IrRhGe4 (P4/mmm)

This crystal was derived from IrRhSn4 (P4/mmm; itself a constructed crystal) by replacing Sn by Ge.

Method
We optimised the atoms and lattice with plane-wave r2SCAN in VASP, keeping the symmetry. We then ran RPA@r2SCAN (VASP) on the result. For comparison we relaxed it with PBEsol (VASP) and the machine-learned potential PET-OMat-S.

Computing times, on virtual CPUs of a shared AMD EPYC server
Method | k-points | One run
r2SCAN (VASP) | 9×9×6 | not given
r2SCAN (GPAW) | 9×9×6 | 2.8 min on 4 CPUs
PBEsol (VASP) | 9×9×6 | not given
rMGGAC (VASP) | 9×9×6 | not given
SCAN (VASP) | 9×9×6 | not given
RPA@r2SCAN (VASP) | n/a | not given
PET-OMat-S | n/a | under 1 s on 1 CPU
PBEsol+DMFT (w2dynamics) | 10×10×8 | not given
One run is the wall time to compute the 6-atom cell from scratch, at fixed geometry with those k-points, plus any analysis of its bands, orbitals and charges, which differs between methods. The RPA's time for a cell covers about twenty starts of its program, on the primitive cell and several k-meshes, which count as one run. DMFT's k-points and times are for primitive cells, which can have fewer atoms, and one run covers its bands and all the iterations of its loop.

The RPA's numerical error is about 5 meV per atom in a crystal with a clear gap and 15 in one without, or at times three times that, so it doesn't resolve smaller differences. The density of states is a broadened average over interpolated bands, and can be 20% or more from the value at the Fermi level itself.

Properties
Property | r2SCAN | PBEsol | RPA@r2SCAN | PET-OMat-S
Formation energy (eV/atom) | −0.258 | −0.305 | −0.181 | −0.279
Volume per atom (Å³) | 17.13 | 17.01 | n/a | 17.76
Bulk modulus (GPa) | n/a | n/a | n/a | 125
Density of states at E_F (states/eV per atom) | 0.38 | 0.42 | n/a | n/a

It has no band gap in r2SCAN. Local-orbital BLYP in the program SIESTA disagrees on the volume per atom, giving 19.02 Å³. Dynamical mean-field theory (PBEsol+DMFT in w2dynamics; U = 4.5 eV and J = 0.67 eV on Rh d) describes the paramagnet at 600 K. Such results depend on U and J. The paramagnet is a Fermi liquid. It has a mass enhancement of 1.0 and no large unscreened d moment.

Stability
At 0 K, PET-OMat-S finds no imaginary vibration in a supercell of 48 atoms.

Structure
The crystal is tetragonal, P4/mmm (No. 123), with a = 4.163 Å, c = 5.933 Å. Its sites are Rh 1a (0, 0, 0); Ge 4i (0, 1/2, 0.249); Ir 1d (1/2, 1/2, 1/2).